Relaxed structures: amorphous Zr80Cu20

A learned potential made each cell by melting and quenching, and DFT then relaxed it at 0 K.

A cell of the glass, with its volume free (20 Cu and 80 Zr atoms), relaxed in r2SCAN:
100
Lattice="12.7918 0 0 0 12.7918 0 0 0 12.7918" pbc="T T T"
Zr 3.426 7.695 0.192
Cu 0.672 7.271 0.39
Cu 2.057 5.278 0.795
Zr 6.726 7.439 0.868
Zr 7.548 11.977 0.936
Zr 11.679 5.167 1.1
Zr 11.353 1.834 1.219
Zr 5.931 2.428 1.158
Cu 3.176 2.913 1.242
Cu 4.071 0.385 1.318
Zr 9.433 9.548 1.257
Zr 4.918 10.326 1.32
Zr 1.469 0.901 1.36
Zr 12.297 11.317 1.706
Zr 1.882 9.332 1.908
Cu 6.416 5.094 1.975
Cu 8.219 1.507 2.429
Zr 8.922 3.984 2.368
Zr 11.922 8.228 2.44
Zr 0.84 3.491 2.83
Zr 9.106 6.958 2.92
Zr 1.397 6.467 3.131
Zr 4.519 7.716 3.091
Zr 9.809 12.344 3.088
Zr 4.005 4.587 3.154
Zr 5.914 0.165 3.339
Zr 7.23 9.456 3.269
Zr 2.632 11.706 3.338
Cu 6.467 3.098 3.7
Cu 11.513 5.352 3.739
Zr 3.211 1.793 4.136
Zr 0.242 0.439 4.176
Zr 10.999 2.61 4.247
Zr 10.171 9.69 4.319
Cu 12.782 10.491 4.354
Zr 6.683 5.882 4.504
Zr 4.78 10.425 4.602
Zr 1.928 8.773 5.007
Zr 8.237 1.581 5.148
Zr 9.261 4.677 5.429
Zr 1.905 4.46 5.518
Zr 11.871 7.391 5.595
Zr 7.912 11.214 5.706
Cu 0.429 2.28 6.042
Zr 4.116 6.509 5.975
Zr 10.794 12.418 6.037
Zr 5.095 3.474 6.064
Cu 12.072 4.614 6.13
Zr 5.215 0.293 6.206
Zr 9.051 7.528 6.248
Zr 6.301 8.645 6.166
Zr 2.279 12.125 6.264
Cu 10.365 9.834 6.975
Cu 7.344 2.843 7.246
Zr 10.479 2.627 7.287
Zr 0.291 10.123 7.258
Zr 7.302 5.549 7.509
Zr 3.312 9.421 7.577
Zr 2.797 2.213 7.731
Zr 1.212 6.953 7.702
Zr 8.413 0.275 7.904
Cu 3.209 4.91 7.916
Zr 0.098 0.513 8.057
Zr 10.554 5.649 8.281
Zr 5.791 11.056 8.374
Zr 8.224 9.452 8.601
Zr 0.322 3.929 8.741
Zr 5.37 7.648 8.737
Zr 5.522 1.478 8.898
Zr 11.439 8.295 9.102
Zr 10.767 11.281 9.255
Zr 2.944 12.175 9.301
Zr 8.32 3.297 9.619
Zr 5.395 4.521 9.562
Cu 0.501 11.011 9.892
Zr 10.724 1.459 10.002
Cu 1.203 1.759 10.062
Cu 2.686 3.77 10.094
Zr 8.052 6.616 10.166
Zr 3.041 6.283 10.357
Zr 1.649 8.797 10.365
Zr 7.834 12.441 10.431
Zr 12.786 6.19 10.879
Zr 4.456 9.682 10.869
Cu 9.687 9.364 10.966
Zr 10.687 4.205 11.223
Cu 6.24 2.487 11.309
Cu 5.585 6.887 11.321
Zr 3.442 1.729 11.449
Zr 7.22 9.622 11.614
Zr 12.71 0.103 11.712
Zr 5.322 12.522 11.82
Zr 0.795 3.371 12.222
Zr 12.278 9.501 12.159
Zr 10.078 11.771 12.266
Zr 8.702 1.886 12.439
Zr 7.832 4.762 12.41
Zr 10.028 7.15 12.424
Zr 2.403 11.272 12.376
Zr 4.564 4.766 12.618

A cell of the glass, with its volume free (20 Cu and 80 Zr atoms), relaxed in r2SCAN:
100
Lattice="12.7943 0 0 0 12.7943 0 0 0 12.7943" pbc="T T T"
Zr 3.168 1.213 0.111
Cu 12.628 10.27 0.114
Zr 8.122 3.169 0.396
Zr 4.024 6.612 0.432
Zr 0.585 5.373 0.619
Zr 7.181 6.255 0.673
Zr 1.621 8.514 0.848
Zr 10.031 10.178 0.791
Zr 0.632 2.133 0.986
Zr 10.314 5.008 1.006
Zr 8.231 0.058 1.13
Zr 5.05 11.909 1.149
Cu 11.554 12.567 1.116
Zr 7.067 9.34 1.205
Cu 9.381 7.583 1.547
Zr 1.683 11.875 1.89
Cu 11.881 7.74 2.083
Zr 4.274 9.374 2.116
Zr 2.994 4.235 2.167
Zr 5.922 1.892 2.315
Cu 5.742 4.804 2.304
Zr 10.286 2.215 2.461
Zr 12.227 10.181 3.029
Cu 9.912 12.023 2.991
Zr 2.969 1.514 3.338
Zr 1.403 6.69 3.331
Zr 0.063 3.774 3.358
Zr 8.251 4.252 3.362
Zr 7.424 7.105 3.632
Zr 6.968 11.264 3.576
Zr 12.4 0.494 3.696
Zr 10.731 6.02 3.734
Cu 4.022 11.747 3.652
Zr 4.457 6.834 3.789
Zr 9.621 9.245 3.791
Zr 2.179 9.667 4.159
Zr 8.149 1.39 4.514
Zr 5.672 3.787 4.875
Zr 2.74 4.395 4.995
Zr 5.256 0.704 5.334
Zr 12.565 8.266 5.312
Cu 1.046 2.23 5.358
Zr 10.94 2.872 5.473
Zr 10.266 11.854 5.596
Zr 2.062 12.598 5.605
Zr 4.806 9.6 5.671
Cu 0.02 10.919 5.718
Zr 7.622 8.95 5.892
Cu 8.44 3.814 6.101
Zr 2.714 7.225 6.14
Zr 9.117 6.383 6.213
Zr 12.434 5.546 6.267
Zr 7.317 11.731 6.431
Zr 5.838 6.444 6.633
Cu 12.38 0.581 6.673
Zr 10.439 9.062 7.007
Zr 3.58 2.498 7.103
Zr 9.315 1.072 7.474
Zr 2.43 10.172 7.494
Cu 4.208 12.24 7.533
Zr 6.692 2.714 7.564
Zr 0.56 3.086 7.692
Cu 2.495 5.109 7.747
Zr 10.295 3.961 8.304
Zr 0.618 7.97 8.307
Cu 7.704 5.097 8.442
Zr 12.228 11.184 8.382
Cu 4.845 4.734 8.482
Zr 1.788 0.308 8.705
Zr 7.864 7.885 8.673
Zr 8.96 11.037 8.729
Zr 5.664 10.005 8.769
Zr 3.73 7.802 8.899
Zr 6.261 0.236 8.957
Cu 0.398 5.415 9.002
Zr 10.707 6.936 9.213
Zr 11.621 1.197 9.428
Zr 4.11 2.338 10.014
Zr 8.545 2.009 10.18
Cu 6.502 3.643 10.207
Zr 2.857 5.415 10.415
Zr 1.594 9.704 10.498
Zr 1.102 2.636 10.63
Zr 5.908 6.323 10.577
Zr 11.052 9.736 10.553
Zr 4.014 11.873 10.639
Cu 0.874 7.122 10.943
Zr 11.787 4.674 10.982
Zr 8.826 5.304 11.005
Zr 7.155 11.11 11.251
Zr 9.915 12.341 11.344
Zr 8.463 8.364 11.516
Zr 0.484 12.492 11.598
Zr 4.872 9.088 11.771
Zr 6.054 1.094 11.993
Zr 10.878 2.12 12.282
Zr 11.451 7.515 12.299
Cu 2.552 3.841 12.397
Zr 5.186 3.968 12.568
Cu 2.733 10.795 12.653

A cell of the glass, with its volume free (20 Cu and 80 Zr atoms), relaxed in r2SCAN:
100
Lattice="12.8084 0 0 0 12.8084 0 0 0 12.8084" pbc="T T T"
Zr 12.33 1.916 0.078
Zr 12.596 10.611 0.404
Zr 10.194 12.492 0.517
Cu 7.999 10.719 0.717
Zr 5.696 9.351 0.832
Zr 1.916 0.016 0.876
Zr 6.153 3.813 1.067
Zr 12.679 4.855 1.334
Zr 7.005 0.559 1.361
Zr 8.848 5.063 1.573
Zr 8.168 7.999 1.825
Zr 3.053 4.891 1.926
Zr 4.239 1.558 2.057
Zr 5.483 6.565 2.104
Zr 11.435 7.561 2.151
Zr 2.677 7.849 2.333
Zr 10.662 2.575 2.392
Zr 1.389 2.552 2.543
Zr 10.213 10.267 2.728
Zr 3.956 11.279 2.803
Zr 12.239 0.081 2.927
Zr 0.793 10.094 3.005
Cu 9.393 0.253 3.089
Zr 7.107 11.118 3.232
Cu 2.026 0.138 3.684
Zr 7.951 2.63 3.703
Cu 5.96 0.58 4.1
Cu 9.36 7.593 4.092
Zr 5.198 3.487 4.157
Zr 0.812 6.037 4.158
Cu 12.483 3.44 4.274
Zr 10.458 5.092 4.292
Zr 6.046 8.497 4.295
Zr 7.406 5.722 4.373
Zr 3.785 6.179 4.832
Zr 11.814 8.787 4.945
Zr 3.15 9.285 4.988
Cu 8.165 12.641 5.132
Zr 10.798 11.796 5.312
Zr 2.516 3.335 5.44
Zr 3.803 0.366 5.63
Zr 10.171 1.892 5.578
Zr 0.283 1.372 5.705
Zr 8.646 9.611 5.702
Zr 1.061 11.346 5.892
Zr 5.925 11.097 6.114
Cu 12.428 6.693 6.43
Zr 6.809 1.716 6.557
Cu 7.132 7.217 6.569
Zr 8.684 4.062 6.932
Zr 5.577 4.909 6.89
Zr 9.825 6.841 6.885
Zr 12.088 4.207 6.967
Cu 4.387 2.499 7.175
Zr 4.658 8.099 7.275
Zr 1.346 8.391 7.274
Zr 2.311 5.426 7.523
Zr 11.235 9.784 7.584
Zr 8.729 12.012 7.767
Zr 3.483 10.735 7.888
Zr 2.226 0.809 8.131
Cu 10.721 2.264 8.146
Zr 12.027 0.021 8.18
Zr 7.154 9.534 8.506
Cu 0.99 10.904 8.752
Zr 5.431 0.211 8.969
Zr 7.724 6.384 9.093
Zr 12.034 6.614 9.172
Zr 8.462 1.506 9.442
Zr 6.629 3.676 9.407
Zr 3.671 3.276 9.509
Zr 0.491 2.781 9.581
Zr 4.728 6.317 9.576
Zr 9.677 8.58 9.648
Zr 10.094 4.266 9.847
Zr 2.389 8.444 9.976
Cu 2.968 11.31 10.398
Zr 10.4 11.62 10.432
Zr 1.772 5.482 10.492
Zr 12.453 9.37 10.473
Cu 10.987 1.48 10.594
Zr 5.126 9.34 10.595
Cu 3.193 0.876 10.824
Zr 0.655 12.643 10.915
Zr 7.436 11.817 11.093
Cu 12.402 4.625 11.43
Cu 7.758 9.076 11.492
Cu 8.102 4.402 11.629
Zr 5.784 1.756 11.676
Cu 4.597 4.516 11.773
Zr 10.383 6.527 11.981
Zr 6.9 6.669 12.021
Zr 2.374 2.922 12.388
Zr 3.757 6.997 12.364
Zr 8.762 2.049 12.479
Cu 10.499 3.915 12.62
Zr 10.169 9.337 12.636
Zr 4.707 11.996 12.565
Zr 0.64 7.438 12.712
Zr 2.695 9.917 12.746

A cell of the glass, with its volume free (20 Cu and 80 Zr atoms), relaxed in r2SCAN:
100
Lattice="12.8001 0 0 0 12.8001 0 0 0 12.8001" pbc="T T T"
Zr 8.267 3.374 0.047
Zr 3.262 6.637 0.396
Zr 8.416 8.984 0.457
Zr 2.543 0.901 0.592
Zr 6.29 5.725 0.613
Cu 1.232 8.683 0.607
Zr 3.526 10.773 0.589
Zr 10.679 1.288 0.748
Zr 0.427 11.407 0.688
Zr 6.597 11.508 0.771
Zr 0.261 3.615 1.027
Zr 11.299 8.626 1.174
Zr 10.453 5.593 1.325
Cu 8.883 12.25 1.864
Cu 0.185 0.977 2.005
Zr 4.96 3.571 2.156
Cu 2.514 4.911 2.415
Zr 0.489 6.597 2.366
Zr 7.635 1.729 2.506
Cu 11.226 11.924 2.51
Zr 2.647 8.706 2.724
Zr 8.027 7.195 2.769
Zr 5.631 9.366 2.778
Zr 4.809 0.591 2.935
Cu 7.347 4.478 2.948
Zr 10.658 2.798 3.147
Zr 2.352 11.775 3.249
Zr 4.82 6.428 3.301
Zr 9.232 10.076 3.298
Zr 2.128 2.468 3.388
Zr 12.609 9.862 3.533
Cu 7.096 11.815 3.646
Cu 9.501 5.098 3.975
Zr 10.797 7.448 3.956
Zr 9.575 0.255 4.502
Zr 12.439 4.777 4.538
Zr 12.695 0.377 4.618
Cu 1.193 7.659 4.852
Zr 4.984 3.384 5.148
Zr 2.588 5.349 5.147
Zr 4.853 11.172 5.175
Zr 8.269 2.995 5.274
Zr 6.978 8.949 5.344
Zr 7.095 5.864 5.409
Zr 3.828 8.485 5.474
Zr 2.991 0.7 5.66
Zr 6.477 0.801 5.836
Cu 11.029 2.244 5.866
Cu 8.164 11.331 5.986
Cu 9.234 7.717 6.064
Zr 10.822 10.473 6.074
Zr 1.255 10.642 6.053
Zr 0.983 2.871 6.242
Zr 10.211 5.071 6.644
Zr 12.114 7.713 6.631
Zr 4.772 6.033 7.27
Zr 9.045 1.11 7.558
Cu 8.159 9.393 7.613
Zr 6.433 3.406 7.707
Zr 0.735 5.344 7.709
Zr 2.408 8.005 7.837
Zr 11.921 12.753 7.776
Cu 4.664 0.779 7.913
Zr 3.402 11.048 8.043
Zr 3.406 3.463 8.08
Zr 6.598 11.603 8.139
Zr 7.924 6.734 8.35
Cu 10.219 8.428 8.32
Zr 5.359 8.856 8.293
Zr 1.701 0.907 8.419
Zr 11.555 2.892 8.462
Zr 12.798 9.916 8.752
Zr 9.675 11.067 8.965
Zr 8.755 3.905 9.332
Zr 10.973 5.937 9.349
Cu 0.444 7.447 9.645
Zr 6.869 1.283 9.954
Zr 2.811 5.868 10.182
Zr 0.984 3.704 10.312
Zr 10.032 1.006 10.413
Zr 3.732 1.533 10.383
Zr 5.581 6.8 10.36
Zr 7.652 9.154 10.403
Cu 11.919 11.642 10.54
Zr 4.95 11.342 10.744
Zr 1.894 11.704 10.739
Zr 5.813 3.971 10.866
Zr 2.736 8.833 10.943
Cu 7.767 11.765 10.925
Zr 10.653 8.447 11.022
Zr 0.119 1.198 11.483
Cu 0.131 9.552 11.493
Zr 10.948 3.822 11.584
Zr 8.581 6.219 11.573
Zr 0.199 6.361 12.094
Zr 10.134 11.242 12.448
Zr 3.086 3.704 12.508
Cu 8.197 0.677 12.56
Zr 5.504 8.674 12.713
Zr 5.505 1.521 12.757

A cell of the glass, with its volume free (20 Cu and 80 Zr atoms), relaxed in r2SCAN:
100
Lattice="12.7924 0 0 0 12.7924 0 0 0 12.7924" pbc="T T T"
Zr 0.221 1.35 0.338
Zr 0.394 6.383 0.398
Zr 8.054 12.212 0.352
Cu 0.884 9.417 0.465
Zr 7.371 6.703 0.608
Zr 11.203 11.377 0.835
Zr 2.357 3.67 0.988
Cu 3.306 1.023 1.244
Cu 11.383 8.415 1.241
Zr 2.613 7.413 1.403
Zr 5.335 4.784 1.455
Zr 10.341 6.066 1.615
Zr 1.445 11.943 1.647
Zr 7.214 2.12 1.693
Zr 6.741 9.886 1.902
Zr 10.477 2.658 2.144
Cu 12.725 4.061 2.162
Zr 3.644 10.163 2.156
Cu 8.131 4.619 2.47
Zr 6.136 12.434 2.905
Zr 5.011 7.454 3.005
Zr 9.13 0.087 3.106
Zr 0.136 9.434 3.063
Zr 9.72 9.904 3.091
Zr 4.594 2.354 3.238
Zr 1.37 1.897 3.357
Cu 3.476 12.588 3.504
Zr 0.192 6.223 3.576
Zr 12.041 12.493 3.557
Zr 2.977 4.799 3.737
Zr 7.946 7.498 3.75
Cu 10.806 7.689 4.072
Zr 10.041 4.985 4.32
Zr 6.118 4.937 4.391
Zr 2.538 8.251 4.468
Cu 10.967 2.06 4.617
Zr 4.901 10.137 4.56
Zr 8.108 2.568 4.665
Zr 1.648 11.061 5.159
Zr 0.256 3.74 5.433
Zr 7.689 10.517 5.353
Zr 6.027 0.465 5.695
Zr 11.211 10.798 5.772
Zr 2.897 0.881 5.897
Zr 12.765 8.287 5.969
Zr 3.754 6.341 6.233
Zr 6.226 7.849 6.165
Zr 9.35 0.326 6.282
Zr 4.478 3.363 6.326
Cu 11.366 5.882 6.409
Zr 9.547 8.158 6.388
Zr 12.643 0.859 6.459
Cu 1.162 5.98 6.48
Zr 8.158 5.269 6.595
Zr 10.322 3.046 6.998
Zr 4.68 10.814 7.195
Cu 5.787 5.362 7.745
Zr 2.456 8.826 7.698
Zr 7.203 2.513 7.81
Cu 9.458 10.67 7.846
Zr 1.861 2.695 7.986
Cu 7.24 9.398 8.13
Zr 7.249 12.098 8.238
Cu 11.255 12.317 8.264
Zr 1.799 12.283 8.375
Cu 9.875 5.855 8.538
Zr 12.28 4.369 8.636
Cu 7.607 6.966 8.564
Zr 12.408 10.033 8.638
Zr 4.676 0.753 8.794
Zr 12.195 7.215 8.808
Zr 2.502 5.8 8.885
Cu 9.422 0.921 9.018
Zr 4.986 7.763 9.259
Zr 4.511 3.641 9.449
Zr 9.436 8.612 9.568
Zr 9.563 3.406 9.846
Zr 12.279 1.454 9.852
Zr 3.954 10.746 10.013
Zr 6.826 5.064 10.446
Cu 0.5 6.008 10.737
Zr 9.898 11.488 10.675
Zr 7.154 1.311 10.815
Zr 6.901 10.515 10.771
Zr 1.681 3.629 10.851
Cu 7.233 7.715 10.929
Zr 2.066 8.35 10.886
Zr 2.616 0.751 11.188
Zr 9.966 6.255 11.346
Zr 0.373 11.569 11.267
Zr 11.812 8.872 11.368
Zr 3.86 5.823 11.718
Zr 10.156 1.296 12.187
Zr 11.663 3.866 12.184
Zr 5.008 2.752 12.323
Zr 4.977 8.718 12.368
Cu 2.799 10.628 12.399
Zr 8.446 3.835 12.559
Zr 9.02 9.098 12.739
Zr 5.058 12.204 12.698

A cell of the glass, with its volume free (20 Cu and 80 Zr atoms), relaxed in r2SCAN:
100
Lattice="12.7988 0 0 0 12.7988 0 0 0 12.7988" pbc="T T T"
Zr 3.09 9.372 0.01
Zr 2.063 12.462 0.022
Zr 2.184 2.929 0.248
Zr 1.799 6.574 0.64
Zr 11.579 11.834 0.663
Cu 9.265 0.042 0.843
Zr 0.269 9.498 0.792
Zr 4.845 1.493 0.882
Cu 0.085 1.403 1.171
Zr 12.399 4.245 1.183
Zr 4.266 4.644 1.21
Cu 8.096 2.157 1.371
Zr 6.256 9.349 1.636
Zr 9.749 9.296 1.627
Zr 9.522 4.827 1.739
Zr 7.046 6.446 1.938
Zr 7.036 12.358 2.079
Cu 2.432 0.836 2.308
Zr 4.106 7.404 2.439
Zr 3.846 11.325 2.462
Zr 10.506 1.831 2.567
Zr 12.132 6.993 2.587
Zr 6.467 3.494 2.826
Zr 0.381 11.916 3.082
Zr 1.727 8.853 3.197
Zr 1.714 5.204 3.264
Zr 0.788 2.283 3.666
Zr 3.93 2.349 3.866
Zr 9.348 7.347 3.931
Zr 10.06 11.883 3.901
Cu 4.376 4.964 4.126
Zr 11.634 9.437 4.14
Zr 7.649 9.973 4.234
Zr 11.615 4.618 4.365
Zr 8.169 1.375 4.6
Zr 8.59 4.513 4.598
Zr 6.256 6.784 4.697
Zr 4.531 9.52 4.839
Zr 5.499 12.611 4.924
Cu 3.05 6.928 4.959
Zr 2.547 12.683 5.185
Cu 1.827 10.086 5.439
Zr 11.251 1.681 5.458
Zr 0.373 7.163 5.71
Zr 6.075 3.392 5.95
Zr 2.178 3.904 6.003
Zr 12.523 11.694 6.08
Cu 8.052 8.221 6.209
Cu 0.933 1.615 6.643
Zr 9.971 9.941 6.65
Zr 10.166 6.445 6.801
Cu 9.552 12.774 6.812
Cu 3.128 8.348 6.875
Zr 7.195 11.198 6.935
Zr 4.353 5.837 7.033
Cu 7.095 1.149 7.185
Zr 9.242 3.226 7.171
Zr 7.313 5.718 7.28
Zr 4.114 1.496 7.363
Zr 12.147 4.23 7.36
Zr 5.808 8.557 7.536
Zr 3.924 11.1 7.561
Zr 1.19 9.653 7.956
Zr 11.621 0.982 8.345
Zr 1.549 6.237 8.347
Zr 11.711 8.163 8.537
Zr 1.722 0.006 8.738
Cu 4.039 3.992 8.8
Cu 11.634 11.05 8.771
Zr 1.577 3.086 8.971
Zr 8.576 8.136 9.039
Zr 8.781 1.398 9.34
Zr 6.433 3.066 9.264
Zr 8.851 11.176 9.339
Zr 5.926 12.576 9.387
Zr 8.961 4.901 9.737
Zr 3.524 8.383 9.749
Cu 11.068 3.101 9.8
Zr 5.973 6.153 9.928
Zr 6.087 9.542 10.346
Cu 3.405 11.127 10.364
Cu 10.728 6.85 10.452
Zr 3.707 1.419 10.661
Zr 0.675 10.825 10.79
Zr 12.682 4.948 10.88
Zr 0.85 7.869 10.929
Zr 2.983 5.404 10.957
Zr 10.6 12.625 11.021
Zr 0.25 1.597 11.2
Zr 10.791 9.461 11.375
Cu 4.858 3.641 11.483
Zr 7.311 1.021 11.867
Cu 10.281 5.037 12.026
Zr 8.566 7.248 12.222
Zr 8.172 10.599 12.299
Zr 10.243 2.476 12.391
Zr 7.248 4.299 12.449
Zr 5.324 7.303 12.405
Zr 5.102 11.535 12.468
Cu 11.567 7.001 12.784
